Relaxed structures from a DFT study of these cases:
- the reaction O-H* + HfCp(NMe2)3 → O-Hf(C5H5)(NMe2)2* + HNMe2 (HfCp(NMe2)3 = (cyclopentadienyl)tris(dimethylamido)hafnium) at a full inhibitor layer of acetic acid (bound by AcOH + OH* → C2H3O2* + H2O; 3.4 per nm²), less one molecule per cell, on amorphous SiO2 with 4.1 OH per nm²
- (cyclopentadienyl)tris(dimethylamido)hafnium adsorbed on a full inhibitor layer of acetic acid (bound by AcOH + OH* → C2H3O2* + H2O; 3.4 per nm²), less one molecule per cell, on amorphous SiO2 with 4.1 OH per nm²
- the reaction [C2H3O2]* + HfCp(NMe2)3 → NMe2* + [C2H3O2]Hf(C5H5)(NMe2)2 (HfCp(NMe2)3 = (cyclopentadienyl)tris(dimethylamido)hafnium) at a full inhibitor layer of acetic acid (bound by AcOH + OH* → C2H3O2* + H2O; 3.4 per nm²) on amorphous SiO2 with 4.1 OH per nm²
- the reaction [C2H3O2]* + HfCp(NMe2)3 → NMe2* + [C2H3O2]Hf(C5H5)(NMe2)2 (HfCp(NMe2)3 = (cyclopentadienyl)tris(dimethylamido)hafnium) at a full inhibitor layer of acetic acid (bound by AcOH + OH* → C2H3O2* + H2O; 3.4 per nm²), less one molecule per cell, on amorphous SiO2 with 4.1 OH per nm²
- the reaction O-H* + HfCp(NMe2)3 → O-Hf(C5H5)(NMe2)2* + HNMe2 (HfCp(NMe2)3 = (cyclopentadienyl)tris(dimethylamido)hafnium) at a full inhibitor layer of acetic acid (bound by AcOH + OH* → C2H3O2* + H2O; 3.4 per nm²) on amorphous SiO2 with 4.1 OH per nm²
- (cyclopentadienyl)tris(dimethylamido)hafnium adsorbed on a full inhibitor layer of acetic acid (bound by AcOH + OH* → C2H3O2* + H2O; 3.4 per nm²) on amorphous SiO2 with 4.1 OH per nm²

They can include metastable forms and reference structures, such as a clean host or a free molecule. Learned potentials proposed many of the starting structures, and made any amorphous part.

A slab (C19H43HfN3O64Si29), relaxed in r2SCAN+rVV10 with the first 34 atoms held:
159
Lattice="12.0481 0 0 -0.1842 12.0409 0 0 0 30" pbc="T T F"
H 6.495 8.504 6
H 1.397 2.37 6.221
H 5.891 4.253 6.189
H 11.44 11.547 6.236
O 0.269 11.591 6.618
O 0.771 2.226 6.933
O 8.161 3.645 7.092
H 10.633 4.226 7.212
Si 6.606 3.958 7.436
Si 6.571 8.685 7.449
Si 0.771 0.764 7.654
O 7.192 10.182 7.744
H 2.94 4.14 7.884
Si 9.444 3.98 8.027
O 5.941 2.668 8.148
O 7.549 7.546 8.092
O 5.076 8.57 8.086
O 2.237 0.405 8.21
O 6.488 5.182 8.481
O 9.145 0.083 8.704
O 11.695 0.874 8.784
O 9.067 5.368 8.81
O 3.884 10.753 8.875
O 9.703 2.679 8.951
Si 7.654 6.183 8.968
Si 7.948 10.878 9.001
Si 3.326 0.06 9.346
Si 10.2 1.178 9.301
Si 4.285 9.267 9.312
O 8.806 9.659 9.647
O 2.968 8.441 9.835
O 6.863 11.426 10.101
O 5.329 9.28 10.562
O 2.308 11.819 10.685
Si 2.999 4.299 9.326
O 3.003 5.894 9.466
O 4.47 1.165 9.662
Si 5.348 2.524 9.653
O 4.367 3.749 9.986
O 1.789 3.578 10.127
O 7.32 6.456 10.524
Si 2.843 7.023 10.58
O 6.537 2.663 10.754
O 10.338 1.108 10.905
Si 9.199 9.489 11.221
O 1.41 6.777 11.297
O 10.676 10.028 11.513
O 11.738 3.293 11.56
O 4.133 7.037 11.583
Si 1.31 3.317 11.656
O 9.007 7.978 11.745
Si 7.105 11.494 11.708
O 9.04 3.189 11.757
Si 10.456 2.381 11.916
Si 4.972 8.402 11.92
O 7.895 0.896 12.049
Si 7.593 2.477 11.958
Si 7.674 7.081 11.966
Si 2.005 0.291 12.133
O 8.189 10.386 12.097
O 1.96 1.921 12.205
O 0.329 11.805 12.369
O 6.407 7.952 12.523
O 1.766 4.57 12.606
O 5.872 11.269 12.736
Si 1.23 6.104 12.777
Si 11.407 10.616 12.83
O 3.998 9.253 12.888
O 7.991 5.935 13.051
O 2.762 11.626 13.252
O 10.733 1.835 13.399
O 7.026 2.871 13.434
O 11.767 6.052 13.39
O 0.185 9.35 13.395
O 1.963 7.244 13.69
O 10.378 11.283 13.912
Si 3.352 10.285 13.959
H 5.601 4.799 14.078
H 5.113 6.459 14.364
Si 1.143 8.481 14.374
Si 5.887 11.38 14.372
Si 10.236 0.744 14.475
Si 8.552 5.706 14.547
O 9.162 4.213 14.621
O 8.662 1.059 14.717
Si 7.311 1.933 14.738
O 6.093 0.881 14.799
C 5.205 5.479 14.835
Si 11.318 6.465 14.907
O 9.737 6.769 14.898
O 2.254 9.532 14.886
O 7.146 10.477 14.929
O 4.531 10.747 14.949
H 4.229 5.142 15.176
O 0.115 7.761 15.415
H 9.441 3.884 15.495
O 1.658 5.016 15.502
O 7.418 5.993 15.684
H 9.349 9.367 15.687
O 10.998 0.927 15.886
O 11.536 5.23 15.998
C 6.145 5.577 15.992
O 7.173 2.802 16.123
C 0.715 4.675 16.176
H 3.393 7.411 16.245
C 7.66 10.546 16.191
H 8.035 8.478 16.427
H 10.526 1.504 16.504
C 8.589 9.418 16.468
H 5.477 8.642 16.584
H 11.55 10.027 16.579
H 2.695 0.406 16.727
H 0.517 2.661 16.729
H 0.498 11.418 17.001
O 7.369 11.435 16.954
O 9.2 2.895 17.067
O 5.869 5.371 17.139
C 7.992 2.805 17.195
C 0.741 3.613 17.221
C 3.194 7.5 17.325
H 9.05 9.54 17.443
C -0.079 10.599 17.421
H 4.991 11.668 17.355
H 2.109 7.521 17.458
H 1.739 3.543 17.647
C 3.083 0.284 17.728
C 5.238 8.669 17.663
H 3.585 6.585 17.792
N 3.81 8.692 17.881
H -0.014 3.786 17.985
H 11.583 8.036 17.985
H 11.108 11.038 17.953
H 5.7 7.778 18.111
H 5.718 9.551 18.091
C 4.209 11.912 18.055
N 0.719 9.763 18.288
H 6.664 1.809 18.487
C 7.259 2.725 18.479
H 6.559 3.562 18.525
C -0.091 8.672 18.801
C 2.377 0.502 18.937
Hf 2.663 10.039 18.888
H 1.343 0.804 19.024
H 7.95 2.748 19.316
H 11.075 9.05 19.344
H 0.483 8.047 19.486
C 4.316 11.867 19.464
C 3.252 0.219 20.011
H 5.188 11.568 20.027
H 4.08 7.637 20.381
N 2.6 9.084 20.688
H 3.011 0.276 21.061
C 3.431 8.006 21.176
H 1.051 10.355 21.331
H 2.82 7.164 21.538
C 1.708 9.569 21.719
H 4.064 8.324 22.019
H 1.059 8.764 22.098
H 2.252 9.981 22.584

A slab (C8H20O64Si29), relaxed in r2SCAN+rVV10 with the first 34 atoms held:
121
Lattice="12.0481 0 0 -0.1842 12.0409 0 0 0 27.5" pbc="T T F"
H 6.495 8.504 6
H 1.397 2.37 6.221
H 5.891 4.253 6.189
H 11.44 11.547 6.235
O 0.269 11.591 6.618
O 0.771 2.226 6.933
O 8.161 3.645 7.092
H 10.633 4.226 7.212
Si 6.606 3.958 7.436
Si 6.571 8.685 7.449
Si 0.771 0.764 7.654
O 7.192 10.182 7.743
H 2.94 4.14 7.884
Si 9.444 3.98 8.027
O 5.941 2.668 8.148
O 7.549 7.546 8.092
O 5.076 8.57 8.086
O 2.237 0.405 8.21
O 6.488 5.182 8.481
O 9.145 0.083 8.704
O 11.695 0.874 8.784
O 9.067 5.368 8.81
O 3.884 10.753 8.875
O 9.703 2.679 8.951
Si 7.654 6.183 8.968
Si 7.948 10.878 9
Si 3.326 0.06 9.347
Si 10.2 1.178 9.301
Si 4.285 9.267 9.312
O 8.806 9.659 9.647
O 2.968 8.441 9.835
O 6.863 11.426 10.101
O 5.329 9.28 10.562
O 2.308 11.819 10.685
Si 3 4.298 9.326
O 3.006 5.893 9.467
O 4.472 1.164 9.662
Si 5.35 2.523 9.655
O 4.367 3.747 9.988
O 1.788 3.579 10.127
O 7.315 6.46 10.523
Si 2.845 7.023 10.58
O 6.539 2.665 10.757
O 10.338 1.102 10.906
Si 9.202 9.485 11.218
O 1.412 6.777 11.296
O 10.687 10.012 11.494
O 11.741 3.281 11.567
O 4.134 7.039 11.584
Si 1.312 3.313 11.657
O 9.006 7.975 11.745
Si 7.107 11.491 11.711
O 9.047 3.182 11.758
Si 10.46 2.369 11.924
Si 4.97 8.406 11.92
Si 7.597 2.477 11.959
Si 7.668 7.086 11.963
Si 2.004 0.291 12.132
O 7.892 0.895 12.051
O 8.199 10.389 12.094
O 1.97 1.922 12.206
O 0.321 11.817 12.349
O 6.407 7.962 12.523
O 1.762 4.568 12.607
Si 1.228 6.102 12.775
Si 11.418 10.611 12.805
O 5.882 11.262 12.75
O 3.996 9.257 12.887
O 7.971 5.937 13.049
O 2.747 11.617 13.255
O 10.736 1.82 13.408
O 7.042 2.872 13.44
O 11.762 6.066 13.382
O 0.224 9.36 13.362
O 1.967 7.233 13.692
O 10.378 11.259 13.886
Si 3.353 10.285 13.965
H 5.598 4.846 14.081
H 5.148 6.519 14.346
Si 1.151 8.481 14.359
Si 5.889 11.382 14.388
Si 10.244 0.711 14.472
Si 8.559 5.701 14.532
O 9.205 4.223 14.571
O 8.673 1.042 14.721
Si 7.329 1.928 14.739
O 6.102 0.889 14.801
C 5.212 5.542 14.828
Si 11.306 6.49 14.893
O 9.725 6.79 14.878
O 2.268 9.513 14.896
O 7.148 10.482 14.953
O 4.529 10.751 14.955
H 4.224 5.237 15.163
H 9.498 3.88 15.435
O 0.103 7.789 15.399
O 1.631 5.001 15.483
O 7.444 5.939 15.697
H 9.417 9.524 15.712
O 11.013 0.835 15.888
O 11.516 5.258 15.99
C 6.139 5.638 15.996
O 7.211 2.807 16.126
C 0.682 4.673 16.153
C 7.652 10.588 16.219
H 10.582 1.441 16.505
H 8.175 8.549 16.472
C 8.66 9.528 16.497
H 0.478 2.65 16.667
O 9.276 2.918 16.991
O 7.299 11.453 16.979
O 5.825 5.521 17.145
C 8.07 2.87 17.16
C 0.685 3.594 17.18
H 9.114 9.694 17.469
H 1.674 3.521 17.625
H 11.964 3.751 17.931
C 7.389 2.909 18.476
H 6.694 3.751 18.482
H 6.802 1.995 18.589
H 8.119 2.999 19.274

A slab (C8H20O64Si29), relaxed in r2SCAN+rVV10 with the first 34 atoms held:
121
Lattice="12.0481 0 0 -0.1842 12.0409 0 0 0 27.5" pbc="T T F"
H 6.495 8.504 6
H 1.397 2.37 6.221
H 5.891 4.253 6.189
H 11.44 11.547 6.235
O 0.269 11.591 6.618
O 0.771 2.226 6.933
O 8.161 3.645 7.092
H 10.633 4.226 7.212
Si 6.606 3.958 7.436
Si 6.571 8.685 7.449
Si 0.771 0.764 7.654
O 7.192 10.182 7.743
H 2.94 4.14 7.884
Si 9.444 3.98 8.027
O 5.941 2.668 8.148
O 7.549 7.546 8.092
O 5.076 8.57 8.086
O 2.237 0.405 8.21
O 6.488 5.182 8.481
O 9.145 0.083 8.704
O 11.695 0.874 8.784
O 9.067 5.368 8.81
O 3.884 10.753 8.875
O 9.703 2.679 8.951
Si 7.654 6.183 8.968
Si 7.948 10.878 9
Si 3.326 0.06 9.347
Si 10.2 1.178 9.301
Si 4.285 9.267 9.312
O 8.806 9.659 9.647
O 2.968 8.441 9.835
O 6.863 11.426 10.101
O 5.329 9.28 10.562
O 2.308 11.819 10.685
Si 3 4.297 9.327
O 3.005 5.892 9.469
O 4.472 1.164 9.663
Si 5.351 2.522 9.655
O 4.368 3.747 9.988
O 1.789 3.576 10.128
O 7.314 6.46 10.522
Si 2.845 7.023 10.581
O 6.538 2.661 10.76
O 10.339 1.102 10.905
Si 9.201 9.484 11.218
O 1.411 6.779 11.298
O 10.685 10.014 11.493
O 11.742 3.28 11.57
O 4.134 7.039 11.585
Si 1.313 3.312 11.658
O 9.008 7.973 11.743
Si 7.106 11.49 11.712
O 9.047 3.181 11.758
Si 10.46 2.368 11.925
Si 4.971 8.406 11.92
Si 7.599 2.472 11.96
Si 7.67 7.085 11.962
Si 2.005 0.291 12.133
O 7.899 0.892 12.051
O 8.193 10.383 12.095
O 1.97 1.921 12.208
O 0.323 11.815 12.351
O 6.407 7.96 12.522
O 1.763 4.568 12.606
Si 1.228 6.102 12.775
Si 11.418 10.609 12.804
O 5.881 11.27 12.752
O 3.999 9.256 12.889
O 7.972 5.936 13.047
O 2.75 11.616 13.255
O 10.733 1.818 13.409
O 7.046 2.865 13.442
O 11.762 6.064 13.383
O 0.223 9.356 13.359
O 1.967 7.232 13.694
O 10.378 11.255 13.885
Si 3.354 10.285 13.965
H 5.609 4.778 14.087
H 5.19 6.471 14.26
Si 1.151 8.48 14.358
Si 5.89 11.382 14.392
Si 10.247 0.707 14.473
Si 8.559 5.696 14.529
O 9.208 4.219 14.567
O 8.677 1.038 14.732
Si 7.334 1.926 14.745
O 6.107 0.887 14.813
C 5.222 5.518 14.79
Si 11.306 6.489 14.894
O 9.723 6.786 14.88
O 2.267 9.513 14.894
O 7.15 10.481 14.949
O 4.529 10.752 14.957
H 4.221 5.249 15.118
H 9.506 3.874 15.428
O 0.102 7.788 15.399
O 1.631 4.998 15.479
O 7.441 5.929 15.694
H 9.454 9.584 15.73
O 11.023 0.827 15.885
O 11.517 5.258 15.992
C 6.125 5.648 15.972
O 7.213 2.813 16.128
C 0.684 4.675 16.155
C 7.641 10.573 16.222
H 8.218 8.54 16.4
H 10.597 1.434 16.505
C 8.671 9.53 16.488
H 0.542 2.649 16.685
O 9.281 2.916 16.986
O 7.26 11.413 16.996
O 5.788 5.567 17.118
C 8.075 2.902 17.157
C 0.697 3.606 17.193
H 9.088 9.664 17.482
H 1.676 3.575 17.665
H 11.95 3.742 17.922
H 6.781 3.932 18.445
C 7.395 3.028 18.468
H 6.722 2.18 18.604
H 8.126 3.077 19.269

A slab (C8H20O64Si29), relaxed in r2SCAN+rVV10 with the first 34 atoms held:
121
Lattice="12.0481 0 0 -0.1842 12.0409 0 0 0 27.5" pbc="T T F"
H 6.495 8.504 6
H 1.397 2.37 6.221
H 5.891 4.253 6.189
H 11.44 11.547 6.235
O 0.269 11.591 6.618
O 0.771 2.226 6.933
O 8.161 3.645 7.092
H 10.633 4.226 7.212
Si 6.606 3.958 7.436
Si 6.571 8.685 7.449
Si 0.771 0.764 7.654
O 7.192 10.182 7.743
H 2.94 4.14 7.884
Si 9.444 3.98 8.027
O 5.941 2.668 8.148
O 7.549 7.546 8.092
O 5.076 8.57 8.086
O 2.237 0.405 8.21
O 6.488 5.182 8.481
O 9.145 0.083 8.704
O 11.695 0.874 8.784
O 9.067 5.368 8.81
O 3.884 10.753 8.875
O 9.703 2.679 8.951
Si 7.654 6.183 8.968
Si 7.948 10.878 9
Si 3.326 0.06 9.347
Si 10.2 1.178 9.301
Si 4.285 9.267 9.312
O 8.806 9.659 9.647
O 2.968 8.441 9.835
O 6.863 11.426 10.101
O 5.329 9.28 10.562
O 2.308 11.819 10.685
Si 3.01 4.296 9.326
O 3.031 5.893 9.449
O 4.47 1.161 9.657
Si 5.353 2.515 9.655
O 4.373 3.742 9.99
O 1.796 3.602 10.145
O 7.314 6.453 10.524
Si 2.862 7.018 10.561
O 6.532 2.63 10.766
O 10.322 1.096 10.905
O 1.41 6.79 11.246
Si 9.198 9.48 11.22
O 11.719 3.278 11.524
O 10.673 10.021 11.52
O 4.139 7.028 11.576
O 9.021 3.18 11.745
Si 1.285 3.312 11.659
O 9.01 7.966 11.737
Si 7.099 11.476 11.713
Si 10.437 2.375 11.909
Si 4.973 8.398 11.917
Si 7.586 2.453 11.974
Si 7.674 7.078 11.963
Si 1.992 0.285 12.135
O 7.89 0.872 12.09
O 8.179 10.364 12.093
O 1.949 1.921 12.206
O 0.309 11.814 12.361
O 6.406 7.947 12.523
O 1.682 4.581 12.627
Si 1.159 6.126 12.704
O 5.862 11.228 12.731
Si 11.382 10.635 12.84
O 3.978 9.23 12.88
O 7.99 5.932 13.05
O 11.676 6.167 13.259
O 2.733 11.595 13.253
O 10.71 1.863 13.397
O 7.036 2.852 13.45
O 0.176 9.374 13.413
O 1.908 7.185 13.7
O 10.333 11.304 13.896
Si 3.342 10.263 13.96
H 5.615 4.827 14.067
H 5.019 6.456 14.343
Si 1.116 8.465 14.367
Si 5.894 11.337 14.373
Si 10.288 0.775 14.51
Si 8.508 5.703 14.561
O 9.083 4.207 14.7
O 6.145 0.837 14.778
Si 7.327 1.927 14.768
C 5.175 5.485 14.818
Si 11.294 6.454 14.824
O 8.727 1.127 14.856
O 9.716 6.741 14.932
O 2.263 9.47 14.887
O 7.168 10.44 14.911
O 4.527 10.72 14.944
H 4.223 5.088 15.157
O 0.08 7.738 15.401
H 9.191 3.887 15.63
O 11.771 5.091 15.6
O 7.367 6.06 15.673
H 9.478 9.665 15.745
O 11.21 0.862 15.816
C 6.094 5.653 15.985
O 7.032 2.81 16.119
H 11.425 1.723 16.213
C 7.586 10.514 16.213
H 8.311 8.539 16.409
C 8.693 9.558 16.494
C 11.652 4.547 16.837
O 11.891 3.379 16.992
O 7.081 11.274 16.999
O 5.796 5.511 17.135
C 7.753 3 17.243
O 8.906 3.378 17.195
H 9.084 9.728 17.492
H 10.222 5.862 17.686
C 11.225 5.492 17.913
H 11.895 6.352 17.945
H 6.692 1.673 18.476
C 6.987 2.725 18.481
H 6.077 3.326 18.468
H 11.208 4.98 18.869
H 7.587 2.951 19.356

A slab (C19H43HfN3O64Si29), relaxed in r2SCAN+rVV10 with the first 34 atoms held:
159
Lattice="12.0481 0 0 -0.1842 12.0409 0 0 0 30" pbc="T T F"
H 6.495 8.504 6
H 1.397 2.37 6.221
H 5.891 4.253 6.189
H 11.44 11.547 6.235
O 0.269 11.591 6.618
O 0.771 2.226 6.933
O 8.161 3.645 7.092
H 10.633 4.226 7.212
Si 6.606 3.958 7.436
Si 6.571 8.685 7.449
Si 0.771 0.764 7.654
O 7.192 10.182 7.744
H 2.94 4.14 7.884
Si 9.444 3.98 8.027
O 5.941 2.668 8.148
O 7.549 7.546 8.092
O 5.076 8.57 8.086
O 2.237 0.405 8.21
O 6.488 5.182 8.481
O 9.145 0.083 8.704
O 11.695 0.874 8.784
O 9.067 5.368 8.81
O 3.884 10.753 8.875
O 9.703 2.679 8.951
Si 7.654 6.183 8.968
Si 7.948 10.878 9.001
Si 3.326 0.06 9.346
Si 10.2 1.178 9.301
Si 4.285 9.267 9.312
O 8.806 9.659 9.647
O 2.968 8.441 9.835
O 6.863 11.426 10.101
O 5.329 9.28 10.562
O 2.308 11.819 10.685
Si 3.002 4.295 9.326
O 3.009 5.893 9.443
O 4.47 1.162 9.656
Si 5.351 2.517 9.654
O 4.367 3.743 9.989
O 1.784 3.609 10.145
O 7.317 6.465 10.515
Si 2.856 7.016 10.56
O 6.541 2.635 10.75
O 10.328 1.1 10.91
Si 9.192 9.509 11.232
O 1.408 6.788 11.265
O 11.735 3.254 11.571
O 4.149 7.009 11.557
O 10.632 10.109 11.587
Si 1.302 3.303 11.666
O 9.033 7.981 11.729
Si 7.08 11.484 11.714
O 9.029 3.174 11.76
Si 10.441 2.357 11.947
Si 7.699 7.087 11.945
Si 4.989 8.375 11.908
Si 7.587 2.456 11.967
Si 2.013 0.284 12.138
O 7.885 0.873 12.091
O 8.134 10.35 12.1
O 1.994 1.92 12.186
O 0.328 11.841 12.418
O 6.423 7.93 12.518
O 1.709 4.578 12.63
Si 1.168 6.114 12.722
O 5.832 11.255 12.722
O 4.001 9.179 12.893
Si 11.351 10.706 12.916
O 8.031 5.915 12.998
O 2.794 11.552 13.187
O 11.694 6.091 13.323
O 10.681 1.879 13.45
O 6.999 2.871 13.423
O 0.124 9.405 13.457
O 1.885 7.206 13.705
H 5.713 5.137 13.758
Si 3.364 10.239 13.94
O 10.368 11.392 14.022
H 4.593 6.359 14.379
Si 1.093 8.489 14.368
Si 5.873 11.354 14.363
Si 8.48 5.726 14.53
C 5.142 5.446 14.631
Si 10.265 0.876 14.665
H 0.747 2.835 14.716
O 9.037 4.233 14.75
O 6.091 0.852 14.779
Si 7.255 1.961 14.754
Si 11.265 6.476 14.847
H 1.245 0.21 14.897
O 8.654 1.186 14.889
H 4.412 4.682 14.897
O 9.686 6.769 14.902
O 2.261 9.48 14.866
O 7.172 10.472 14.876
O 4.536 10.686 14.941
C 1.479 2.37 15.357
O 0.068 7.748 15.41
C 1.736 0.984 15.46
O 7.291 6.129 15.577
H 9.07 3.932 15.688
O 11.665 5.156 15.771
C 5.997 5.738 15.824
H 9.414 9.67 15.881
O 11.008 1.129 16.022
O 6.854 2.888 16.063
C 7.449 10.418 16.21
C 2.284 3.026 16.309
H 8.21 8.45 16.266
H 0.189 10.76 16.25
C 2.7 0.785 16.474
H 2.294 4.087 16.517
C 8.548 9.458 16.512
H 2.915 11.877 16.799
C 3.039 2.05 16.99
C 11.365 4.836 17.033
O 5.615 5.705 16.959
O 6.836 11.079 17.01
C 7.438 3.177 17.225
O 8.596 3.56 17.278
C 0.294 10.453 17.293
O 11.589 3.715 17.439
H 1.221 9.86 17.384
Hf 0.455 1.513 17.528
H 9.746 6.122 17.51
H 11.505 9.768 17.512
H 8.812 9.514 17.564
H 9.574 11.868 17.58
H 3.72 2.237 17.803
H 11.335 6.829 17.806
H 9.881 2.188 17.949
C 10.753 5.907 17.877
N 0.278 11.591 18.177
H 5.671 3.655 18.254
H 6.198 1.983 18.442
C 6.545 3.018 18.4
C 9.586 0.292 18.545
N 10.328 1.56 18.611
H 8.511 0.452 18.684
H 10.685 5.578 18.909
H 7.065 3.293 19.312
H 9.755 11.668 19.331
H 2.547 0.672 19.434
N 1.176 2.282 19.364
C 0.266 11.133 19.546
H 0.221 4.14 19.624
H 11.491 10.421 19.725
H 1.195 10.599 19.811
H 3.223 2.234 19.928
C 10.163 2.16 19.939
H 10.477 3.199 19.916
H 1.958 4.161 19.936
C 2.315 1.604 19.951
C 1.039 3.552 20.032
H 0.151 11.966 20.238
H 9.116 2.113 20.264
H 10.783 1.631 20.661
H 2.136 1.358 21.012
H 0.859 3.436 21.115

A slab (C17H36HfN2O64Si29), relaxed in r2SCAN+rVV10 with the first 34 atoms held:
149
Lattice="12.0481 0 0 -0.1842 12.0409 0 0 0 30" pbc="T T F"
H 6.495 8.504 6
H 1.397 2.37 6.221
H 5.891 4.253 6.189
H 11.44 11.547 6.235
O 0.269 11.591 6.618
O 0.771 2.226 6.933
O 8.161 3.645 7.092
H 10.633 4.226 7.212
Si 6.606 3.958 7.436
Si 6.571 8.685 7.449
Si 0.771 0.764 7.654
O 7.192 10.182 7.744
H 2.94 4.14 7.884
Si 9.444 3.98 8.027
O 5.941 2.668 8.148
O 7.549 7.546 8.092
O 5.076 8.57 8.086
O 2.237 0.405 8.21
O 6.488 5.182 8.481
O 9.145 0.083 8.704
O 11.695 0.874 8.784
O 9.067 5.368 8.81
O 3.884 10.753 8.875
O 9.703 2.679 8.951
Si 7.654 6.183 8.968
Si 7.948 10.878 9.001
Si 3.326 0.06 9.346
Si 10.2 1.178 9.301
Si 4.285 9.267 9.312
O 8.806 9.659 9.647
O 2.968 8.441 9.835
O 6.863 11.426 10.101
O 5.329 9.28 10.562
O 2.308 11.819 10.685
Si 3.011 4.298 9.329
O 3.039 5.895 9.441
O 4.47 1.161 9.659
Si 5.356 2.514 9.655
O 4.374 3.739 9.992
O 1.797 3.622 10.165
O 7.314 6.456 10.522
Si 2.866 7.016 10.558
O 6.543 2.631 10.756
O 10.318 1.087 10.908
O 1.413 6.782 11.24
Si 9.201 9.485 11.219
O 11.724 3.248 11.544
O 10.671 10.042 11.515
O 4.143 7.022 11.572
Si 1.287 3.316 11.676
O 9.016 7.967 11.736
Si 7.096 11.472 11.713
O 9.033 3.167 11.757
Si 10.441 2.348 11.938
Si 4.978 8.393 11.913
Si 7.59 2.455 11.973
Si 7.678 7.079 11.96
Si 1.99 0.295 12.128
O 7.873 0.87 12.103
O 8.177 10.361 12.093
O 1.977 1.933 12.217
O 0.298 11.858 12.36
O 6.41 7.947 12.522
O 1.655 4.59 12.654
Si 1.14 6.14 12.703
O 5.857 11.199 12.723
Si 11.363 10.677 12.834
O 3.976 9.218 12.873
O 7.986 5.926 13.043
O 11.648 6.202 13.239
O 2.731 11.587 13.237
O 10.698 1.86 13.437
O 7.036 2.879 13.437
O 0.192 9.426 13.389
O 1.884 7.204 13.697
Si 3.348 10.258 13.944
O 10.31 11.331 13.887
H 5.622 4.879 14.046
Si 1.104 8.501 14.348
H 4.836 6.418 14.371
Si 5.886 11.341 14.361
Si 10.273 0.789 14.583
Si 8.447 5.774 14.582
O 6.114 0.849 14.719
Si 7.289 1.947 14.757
O 8.995 4.287 14.848
C 5.125 5.465 14.821
Si 11.242 6.534 14.787
O 8.697 1.169 14.891
O 9.667 6.821 14.897
O 2.27 9.479 14.879
O 7.166 10.476 14.936
O 4.523 10.717 14.936
H 2.295 0.75 15.163
H 4.237 4.947 15.173
O 0.041 7.799 15.367
O 11.718 5.199 15.617
O 7.281 6.215 15.636
H 1.876 3.339 15.673
H 8.972 3.988 15.793
H 9.434 9.723 15.795
O 11.128 0.87 15.902
C 6.039 5.729 15.974
C 2.359 1.218 16.132
O 6.882 2.838 16.07
H 11.823 10.549 16.2
C 7.546 10.596 16.245
C 2.158 2.592 16.4
H 8.308 8.67 16.637
C 8.682 9.697 16.583
O 11.456 3.401 16.833
C 11.34 4.598 16.756
O 6.988 11.352 16.999
O 5.758 5.602 17.13
H 1.047 9.836 17.223
C 0.021 10.244 17.222
C 7.448 3.056 17.269
C 2.67 0.57 17.353
O 8.556 3.547 17.352
Hf 0.278 1.266 17.509
H 9.897 5.953 17.534
H 11.404 9.407 17.484
H 9.11 9.99 17.538
H 2.699 11.559 17.476
C 2.317 2.79 17.79
C 10.836 5.486 17.843
H 11.556 6.288 18.025
N -0.131 11.348 18.137
H 5.605 3.132 18.283
H 2.2 3.728 18.315
C 2.639 1.541 18.377
H 6.432 1.581 18.361
C 6.583 2.664 18.407
H 9.912 1.249 18.498
H 10.661 4.903 18.742
N 11.728 1.948 19.328
H 2.805 1.352 19.427
C 10.303 1.69 19.427
H 7.037 2.951 19.35
C 0.159 10.895 19.48
H 9.73 2.611 19.602
H 1.199 10.531 19.581
H 11.556 10.052 19.761
H 10.07 0.976 20.233
H 0.013 11.699 20.201
H 1.247 2.8 20.422
C 0.182 2.59 20.511
H 11.714 3.544 20.711
H 0.036 1.966 21.407
